Relaxed structures from a DFT study of one Rh atom on free-standing graphene with a six-atom hole (one ring) whose 6 rim atoms each carry one F

They can include metastable forms and reference structures, such as a clean host or a free molecule. Learned potentials proposed many of the starting structures, and made any amorphous part.

A slab (C66F6Rh, net moment 3 μB), relaxed in r2SCAN+rVV10:
73
Lattice="14.7285 0 0 -7.3642 12.7552 0 0 0 14" pbc="T T F"
F 1.501 0.868 5.568
F 7.335 10.971 5.639
F 13.229 0.837 5.658
C 2.547 1.468 6.139
C 12.187 1.461 6.21
C 0.002 9.918 6.241
C -1.222 4.965 6.32
C 1.23 4.967 6.306
C 0.003 5.671 6.285
C -2.454 7.082 6.33
C 0.003 7.089 6.254
C 2.461 7.084 6.327
C -1.223 7.794 6.26
C 1.228 7.795 6.262
C -1.219 9.207 6.253
C 1.224 9.207 6.263
C -2.446 9.918 6.301
C 2.449 9.917 6.336
C -2.442 11.331 6.3
C 0.002 11.34 6.283
C -1.219 12.049 6.319
C 1.222 12.051 6.347
C 3.699 0.72 6.365
C 11.031 0.718 6.436
C 2.471 2.839 6.377
C 12.265 2.835 6.422
C -1.221 3.553 6.434
C 1.231 3.556 6.411
C -2.455 5.669 6.368
C 2.462 5.669 6.351
C -3.677 7.789 6.418
C 3.681 7.787 6.426
C -3.666 9.209 6.387
C 3.668 9.208 6.425
C 2.446 11.332 6.353
C -3.661 12.042 6.41
C 6.144 0.706 6.454
C 8.586 0.706 6.479
C 4.92 1.424 6.48
C 7.364 1.415 6.515
C 9.81 1.424 6.525
C 4.917 2.836 6.52
C 3.693 3.543 6.495
C 11.041 3.543 6.532
C 3.684 4.962 6.483
C 11.05 4.963 6.509
C -4.881 9.919 6.542
C 7.365 9.886 6.451
C 3.662 12.042 6.49
C 7.365 2.836 6.576
C 9.816 2.838 6.555
C 6.144 3.544 6.574
C 8.588 3.547 6.59
C 6.14 4.957 6.604
C 8.592 4.958 6.616
C 4.908 5.663 6.559
C 7.365 5.664 6.627
C 9.826 5.668 6.579
C 4.905 7.077 6.564
C 7.361 7.079 6.648
C 9.829 7.084 6.567
C 8.599 7.789 6.644
C 8.609 9.205 6.609
C 4.874 9.917 6.626
C 0.008 2.936 6.654
C 6.131 7.77 6.667
C 6.128 9.203 6.726
C -4.8 11.303 6.688
C 4.791 11.29 6.785
F 0.02 1.736 7.241
F -5.831 11.947 7.255
F 5.828 11.922 7.39
Rh 7.164 9.991 8.432

A slab (C66F6Rh, net moment 3 μB), relaxed in r2SCAN+rVV10:
73
Lattice="14.7285 0 0 -7.3642 12.7552 0 0 0 14" pbc="T T F"
F 1.48 0.853 5.629
F 13.255 0.815 5.677
F 7.329 11.069 5.713
C 2.539 1.462 6.165
C 12.2 1.458 6.179
C 0.006 5.671 6.235
C -2.45 7.081 6.214
C 0.006 7.09 6.202
C -1.22 7.793 6.182
C 1.23 7.795 6.236
C -3.668 9.208 6.244
C -1.218 9.208 6.185
C 7.369 9.83 6.202
C -2.445 9.917 6.211
C 0.002 9.919 6.212
C -2.445 11.331 6.245
C -0.001 11.343 6.235
C -1.218 4.965 6.256
C 1.23 4.965 6.277
C -2.453 5.668 6.265
C 2.464 5.666 6.31
C 2.461 7.079 6.285
C -3.676 7.788 6.26
C 1.223 9.209 6.267
C 2.442 11.356 6.345
C -1.221 12.05 6.267
C 1.218 12.059 6.288
C 3.695 0.715 6.367
C 6.142 0.709 6.397
C 8.584 0.715 6.389
C 11.031 0.717 6.375
C 4.918 1.423 6.447
C 7.361 1.42 6.431
C 9.807 1.429 6.423
C 2.469 2.837 6.38
C 9.817 2.84 6.443
C 12.271 2.832 6.369
C 11.043 3.544 6.436
C -1.218 3.555 6.396
C 1.231 3.557 6.408
C 3.687 4.961 6.432
C 11.052 4.962 6.39
C 9.828 5.668 6.427
C 4.914 7.074 6.446
C 9.831 7.082 6.387
C 3.686 7.77 6.362
C 8.599 7.786 6.436
C 3.679 9.197 6.414
C 6.161 9.189 6.427
C 8.601 9.201 6.37
C -4.887 9.914 6.391
C 2.445 9.924 6.374
C -3.664 12.036 6.386
C 4.917 2.835 6.471
C 7.366 2.839 6.475
C 3.693 3.542 6.463
C 6.145 3.545 6.486
C 8.59 3.547 6.468
C 6.146 4.956 6.492
C 8.596 4.958 6.473
C 4.914 5.663 6.467
C 7.371 5.66 6.481
C 7.374 7.077 6.463
C 6.15 7.776 6.473
C 3.652 12.062 6.492
C 4.925 9.9 6.558
C -4.804 11.282 6.646
C 0.004 2.943 6.655
C 4.762 11.271 6.953
F 0.007 1.761 7.273
F -5.819 11.874 7.277
F 5.829 11.919 7.461
Rh 3.843 10.052 8.371

A slab (C66F6Rh, net moment 3 μB), relaxed in r2SCAN+rVV10:
73
Lattice="14.7285 0 0 -7.3642 12.7552 0 0 0 14" pbc="T T F"
F 13.226 0.899 5.638
F 7.396 10.999 5.567
F 1.507 0.862 5.658
C 7.392 9.795 6.141
C 2.568 1.452 6.212
C 1.254 7.775 6.247
C 0.031 5.656 6.342
C -2.429 7.062 6.337
C 0.028 7.072 6.271
C 2.486 7.064 6.289
C -1.198 7.774 6.271
C 3.71 7.766 6.325
C -3.647 9.187 6.315
C -1.196 9.188 6.262
C 1.249 9.187 6.258
C 3.699 9.184 6.303
C -2.424 9.898 6.293
C 0.026 9.897 6.266
C 2.477 9.894 6.304
C -2.423 11.311 6.326
C 0.026 11.319 6.335
C 3.718 0.697 6.426
C 2.502 2.824 6.44
C -1.193 4.955 6.432
C 1.257 4.952 6.358
C -2.43 5.654 6.435
C 2.491 5.652 6.353
C -3.656 7.768 6.36
C 6.169 9.173 6.368
C 8.617 9.176 6.382
C -4.87 9.892 6.417
C 4.925 9.885 6.411
C 2.473 11.306 6.388
C -3.647 12.017 6.438
C -1.197 12.027 6.374
C 1.249 12.025 6.42
C 6.168 0.685 6.515
C 4.942 1.402 6.537
C 12.273 1.414 6.453
C 1.264 3.543 6.493
C 3.723 3.528 6.531
C 3.713 4.947 6.486
C 4.938 5.651 6.523
C 4.934 7.062 6.46
C 7.392 7.059 6.528
C 9.85 7.065 6.493
C 6.168 7.763 6.487
C 8.616 7.767 6.502
C 3.696 12.003 6.541
C 8.615 0.681 6.57
C 11.061 0.677 6.608
C 7.39 1.391 6.584
C 9.84 1.394 6.646
C 4.945 2.816 6.561
C 7.393 2.815 6.622
C 6.173 3.524 6.598
C 8.617 3.525 6.633
C -1.183 3.556 6.629
C 6.168 4.939 6.584
C 8.618 4.94 6.612
C 11.071 4.949 6.573
C 7.391 5.643 6.583
C 9.845 5.654 6.569
C 9.846 2.821 6.652
C 12.301 2.826 6.728
C 11.058 3.54 6.673
C 4.854 11.241 6.687
C -4.796 11.262 6.658
C 0.049 2.941 6.787
F -5.843 11.852 7.242
F 5.928 11.813 7.252
F 0.077 1.725 7.389
Rh 12.484 1.534 8.433

A slab (C66F6Rh, net moment 3 μB), relaxed in r2SCAN+rVV10:
73
Lattice="14.7285 0 0 -7.3642 12.7552 0 0 0 14" pbc="T T F"
F 7.251 10.87 5.168
F 13.265 0.9 5.612
F 1.436 0.807 5.947
C 12.201 1.472 6.174
C -2.435 7.064 6.244
C -1.209 7.784 6.218
C -3.631 9.167 6.194
C -1.206 9.201 6.205
C 8.621 9.189 6.247
C -4.85 9.871 6.198
C -2.432 9.905 6.205
C 0.015 9.912 6.231
C 7.393 9.942 6.178
C -1.213 4.96 6.343
C -2.445 5.656 6.32
C 0.013 5.666 6.336
C 0.016 7.082 6.268
C -3.657 7.761 6.25
C 1.24 7.787 6.28
C 1.236 9.204 6.261
C 2.462 9.914 6.304
C -2.456 11.329 6.261
C 0.006 11.334 6.28
C 2.456 11.327 6.306
C -1.225 12.042 6.324
C 1.23 12.042 6.33
C 11.05 0.718 6.377
C 2.525 1.45 6.365
C 12.267 2.842 6.42
C 1.233 4.957 6.41
C 11.057 4.958 6.442
C 2.467 5.663 6.422
C 2.466 7.075 6.352
C 9.836 7.069 6.373
C 3.694 7.786 6.394
C 8.607 7.771 6.401
C 3.684 9.202 6.361
C 6.15 9.218 6.44
C -3.691 12.032 6.374
C 3.683 12.037 6.402
C 3.696 0.703 6.461
C 6.146 0.698 6.468
C 8.596 0.703 6.457
C 4.921 1.411 6.536
C 7.372 1.409 6.51
C 9.822 1.419 6.488
C 9.82 2.832 6.512
C 8.592 3.54 6.542
C 11.044 3.542 6.495
C -1.223 3.558 6.485
C 3.694 4.96 6.547
C 8.599 4.956 6.525
C 7.375 5.666 6.535
C 9.83 5.66 6.457
C 4.921 7.09 6.501
C 7.384 7.082 6.48
C 6.155 7.812 6.495
C 4.909 9.908 6.467
C -4.851 11.242 6.478
C 2.464 2.826 6.559
C 4.918 2.829 6.587
C 7.371 2.831 6.562
C 1.223 3.548 6.576
C 3.695 3.538 6.599
C 6.147 3.543 6.586
C 6.148 4.957 6.579
C 4.919 5.671 6.555
C 4.827 11.294 6.636
C -0.013 2.941 6.797
F 5.892 11.909 7.155
F -0.068 1.776 7.425
Rh 8.448 10.871 7.683
F -6.444 12.378 8.832

A slab (C66F6Rh, net moment 3 μB), relaxed in r2SCAN+rVV10:
73
Lattice="14.7285 0 0 -7.3642 12.7552 0 0 0 14" pbc="T T F"
F 7.423 11.617 5.157
F 13.231 0.864 6.133
F 1.428 0.92 6.191
C 12.187 1.446 6.723
C 2.548 1.477 6.713
C 3.675 0.676 6.819
C -1.21 9.177 6.825
C -2.441 9.876 6.822
C 0.012 9.888 6.832
C -4.933 11.218 6.818
C -2.483 11.296 6.817
C -3.74 11.987 6.78
C 11.034 0.694 6.943
C -1.205 4.936 6.915
C 1.245 4.95 6.939
C -2.439 5.628 6.94
C 0.019 5.649 6.906
C -2.429 7.037 6.902
C 0.022 7.064 6.87
C 2.482 7.068 6.941
C -3.653 7.729 6.947
C -1.206 7.761 6.851
C 1.248 7.771 6.88
C -3.643 9.141 6.881
C 1.242 9.185 6.867
C -4.862 9.822 6.917
C 2.471 9.894 6.92
C -0.011 11.308 6.862
C 2.444 11.305 6.908
C -1.247 12.01 6.877
C 1.214 12.016 6.909
C 6.128 0.669 6.98
C 8.581 0.675 7.023
C 4.902 1.382 6.987
C 2.48 2.83 6.991
C 12.271 2.81 6.978
C -1.214 3.528 7.02
C 2.48 5.655 6.971
C 3.711 7.777 7.013
C 3.707 9.195 7.006
Rh 7.946 11.734 7.001
C 3.664 12.018 6.999
C 7.356 1.379 7.053
C 9.809 1.392 7.056
C 4.915 2.802 7.072
C 7.364 2.8 7.115
C 9.817 2.803 7.091
C 1.237 3.54 7.05
C 3.706 3.53 7.084
C 6.144 3.512 7.127
C 8.59 3.508 7.127
C 11.047 3.506 7.083
C 8.601 4.92 7.146
C 11.065 4.921 7.059
C 3.705 4.952 7.083
C 9.84 5.617 7.097
C 4.932 5.657 7.132
C 9.853 7.023 7.052
C 4.941 7.08 7.117
C 8.625 7.721 7.117
C 8.645 9.117 7.079
C 6.15 4.928 7.162
C 7.376 5.631 7.171
C 7.387 7.048 7.174
C 6.177 7.793 7.178
C 6.207 9.227 7.214
C 4.932 9.905 7.173
C 7.471 9.877 7.179
C 0.01 2.918 7.272
C 4.801 11.283 7.279
F 5.84 11.974 7.805
F -0.007 1.722 7.862
F -6.407 12.128 8.843
